Relaxed surfaces of La4Pb4Th5O20 (Cmcm)

Miller indices refer to the conventional cell with roughly a = 23.0 Å, b = 21.7 Å, c = 5.7 Å. A slab's termination, or an adsorbate's site, needn't be the most stable one. Unless it was free, the lattice is the bulk crystal's, which may come from another functional.

A (441) slab (32 La, 160 O, 32 Pb and 40 Th atoms), relaxed in r2SCAN with the first 128 atoms held:
264
Lattice="15.8262 0 0 0.8986 27.7454 0 0 0 27.3595" pbc="T T F"
O 4.615 7.819 11.121
O 6.66 11.229 11.14
O 3.365 25.08 11.136
O 4.488 0.806 11.225
O 6.599 4.228 11.169
O 5.335 21.617 11.16
O 7.35 25.045 11.219
O 8.476 0.732 11.27
O 12.462 0.667 11.332
O 10.491 4.16 11.329
O 8.615 7.703 11.253
O 7.212 18.104 11.257
O 9.227 21.492 11.28
O 11.339 25.029 11.304
O 9.166 14.551 11.351
O 11.211 18.022 11.412
O 13.307 21.429 11.364
O 15.347 24.903 11.42
Pb 5.409 19.418 11.832
Pb 3.537 22.889 11.827
La 1.448 26.371 11.807
Th 6.489 1.947 12.02
Th 2.524 1.987 11.963
La 4.59 5.435 11.991
Th 6.645 8.89 12.01
La 7.286 15.822 12.017
La 12.973 19.295 12.009
Th 7.322 22.749 12.03
Th 5.377 26.265 11.961
Pb 0.714 5.39 12.057
Th 8.504 5.372 12.082
La 2.853 8.825 12.103
Pb 4.89 12.323 12.061
La 8.54 12.299 12.096
Pb 10.936 15.798 12.051
Th 9.182 19.23 12.103
La 11.236 22.686 12.121
Pb 15.112 22.731 12.056
Th 13.302 26.134 12.15
Th 9.337 26.174 12.092
Th 10.449 1.856 12.151
La 14.379 1.749 12.305
Pb 12.289 5.231 12.285
Pb 10.417 8.703 12.28
O 0.479 3.217 12.693
O 2.519 6.692 12.749
O 4.615 10.098 12.7
O 4.488 3.092 12.809
O 6.599 6.629 12.832
O 6.66 13.57 12.761
O 5.335 23.961 12.784
O 7.35 27.389 12.842
O 3.365 27.454 12.781
O 8.476 3.075 12.894
O 8.615 10.016 12.855
O 7.212 20.418 12.86
O 9.227 23.893 12.944
O 11.339 27.314 12.887
O 12.462 3.041 12.976
O 10.491 6.503 12.952
O 9.166 16.891 12.973
O 11.211 20.301 12.991
O 13.307 23.837 13.032
O 15.347 27.25 13.045
O 0.479 5.557 14.314
O 2.519 8.971 14.328
O 2.466 2.021 14.383
O 6.599 8.915 14.416
O 4.615 12.506 14.368
O 6.66 15.916 14.387
O 5.335 26.304 14.407
O 6.452 1.987 14.466
O 8.476 5.419 14.517
O 4.488 5.493 14.472
O 8.615 12.39 14.5
O 7.212 22.791 14.504
O 9.227 26.178 14.527
O 10.44 1.97 14.551
O 12.462 5.354 14.579
O 10.491 8.847 14.576
O 9.166 19.238 14.598
O 13.307 26.115 14.611
O 14.448 1.845 14.667
O 11.211 22.709 14.659
La 0.549 3.313 15.054
Pb 5.409 24.104 15.079
Pb 3.537 27.576 15.074
Th 4.478 3.206 15.208
Th 2.524 6.673 15.21
La 4.59 10.122 15.239
Th 8.438 3.115 15.339
Th 6.489 6.634 15.267
Pb 0.714 10.076 15.304
Th 8.504 10.059 15.329
Th 6.645 13.577 15.257
Pb 4.89 17.01 15.308
La 8.54 16.986 15.343
La 7.286 20.508 15.264
Pb 10.936 20.484 15.299
Th 9.182 23.917 15.35
La 12.973 23.982 15.256
Th 7.322 27.435 15.277
Pb 15.112 27.418 15.303
Th 12.403 3.075 15.397
Th 10.449 6.543 15.398
La 2.853 13.512 15.35
La 11.236 27.373 15.368
Pb 12.289 9.918 15.532
Pb 10.417 13.39 15.527
La 14.379 6.436 15.552
O 0.479 7.904 15.94
O 4.615 14.785 15.947
O 4.436 0.902 16.031
O 2.466 4.395 16.028
O 2.519 11.379 15.996
O 6.66 18.256 16.008
O 6.452 4.33 16.089
O 10.44 4.256 16.134
O 4.488 7.779 16.056
O 8.476 7.762 16.141
O 6.599 11.316 16.079
O 8.615 14.703 16.102
O 7.212 25.104 16.107
O 8.329 0.834 16.191
O 12.462 7.727 16.223
O 10.491 11.19 16.199
O 9.166 21.578 16.22
O 11.211 24.988 16.238
O 10.746 13.631 7.643
O 12.927 16.952 7.602
O 5.662 17.209 7.561
O 3.588 20.531 7.665
O 15.016 20.392 7.791
O 1.496 23.858 7.788
O 4.743 3.1 7.964
O 6.709 6.478 7.983
O 9.07 9.996 8.007
O 7.226 13.525 7.995
La 12.574 14.885 8.045
O 5.378 23.831 8.029
O 3.508 27.173 7.977
O 8.481 2.941 8.071
O 7.345 20.415 8.105
O 9.369 23.81 8.136
O 7.539 27.217 8.057
Pb 5.523 15.023 8.231
O 9.157 16.813 8.234
Pb 3.758 18.41 8.173
O 11.318 20.41 8.215
O 13.259 23.65 8.165
O 11.26 27.155 8.16
Pb 14.83 18.305 8.279
La 1.47 21.773 8.289
Pb 10.717 11.341 8.46
Pb 0.823 0.594 8.715
La 4.6 0.698 8.76
La 2.922 4.051 8.791
Th 6.648 4.129 8.834
Pb 4.903 7.53 8.756
La 7.264 11.17 8.799
Th 7.332 18.213 8.847
Th 5.381 21.677 8.767
Th 3.414 25.064 8.76
Th 8.473 0.665 8.903
Pb 10.335 3.938 8.945
La 8.451 7.57 8.859
Th 9.055 14.64 8.922
La 11.171 18.149 8.89
Th 9.342 21.604 8.925
Th 13.256 21.552 8.925
Th 7.404 25.054 8.859
Pb 12.198 0.489 8.971
La 15.282 24.763 9.002
Th 11.331 24.959 8.962
O 2.572 1.96 9.487
O 4.617 5.422 9.47
O 6.708 8.972 9.485
O 1.349 26.163 9.456
O 8.619 5.374 9.636
O 5.253 19.237 9.583
O 3.303 22.65 9.562
O 5.428 26.108 9.632
O 10.459 1.808 9.72
O 6.581 1.889 9.679
O 9.176 12.251 9.73
O 11.328 15.529 9.685
O 6.992 15.752 9.679
O 15.438 22.482 9.749
O 7.349 22.729 9.675
O 11.286 22.656 9.741
O 13.364 26.048 9.728
O 13.404 19.014 9.806
O 9.232 19.245 9.761
O 9.355 26.101 9.751
O 0.504 0.837 11.055
O 2.52 4.272 11.058
O 12.408 0.79 16.302
O 14.423 4.225 16.304
O 4.468 3.254 17.639
O 6.471 6.706 17.609
O 2.462 6.759 17.631
O 4.54 10.152 17.619
O 0.389 10.326 17.61
O 6.594 13.563 17.599
O 2.423 13.793 17.554
O 6.65 20.557 17.63
O 8.346 3.173 17.681
O 10.398 6.7 17.727
O 8.477 10.078 17.685
O 8.834 17.056 17.68
O 4.498 17.278 17.674
O 7.207 27.433 17.724
O 12.523 10.158 17.797
O 10.573 13.57 17.776
O 12.356 3.102 17.872
O 14.477 6.644 17.903
O 9.118 23.835 17.874
O 11.21 27.386 17.889
Pb 4.593 1.124 18.414
Pb 2.729 4.573 18.389
Th 4.495 7.848 18.398
La 0.544 8.044 18.358
Th 6.484 11.204 18.435
Th 2.57 11.255 18.434
Th 6.771 18.167 18.438
Th 8.28 0.933 18.526
Th 6.454 4.397 18.456
Th 8.423 7.754 18.501
Th 8.494 14.594 18.513
La 4.655 14.658 18.47
La 7.375 25.238 18.5
La 12.006 1.011 18.568
La 10.328 4.364 18.599
Pb 14.104 4.468 18.644
Th 12.412 7.743 18.6
Th 10.445 11.13 18.593
La 8.562 21.637 18.561
Pb 10.923 25.278 18.603
Pb 5.109 21.466 18.9
La 14.356 11.034 19.071
O 4.508 12.397 19.144
Pb 0.996 14.502 19.081
O 6.669 15.995 19.126
Pb 10.303 17.785 19.128
O 4.566 5.652 19.2
O 6.457 8.997 19.223
O 2.567 9.157 19.194
Pb 12.068 14.398 19.187
O 6.447 2.121 19.288
O 8.287 5.591 19.303
O 10.449 8.977 19.331
O 8.481 12.392 19.254
La 3.253 17.922 19.314
O 10.185 1.962 19.396
O 12.318 5.634 19.382
O 8.6 19.282 19.364
O 6.756 22.811 19.353
O 9.117 26.329 19.377
O 14.331 8.95 19.572
O 0.81 12.415 19.568
O 12.238 12.277 19.695
O 5.08 19.177 19.717
O 10.164 15.598 19.799
O 2.899 15.856 19.757
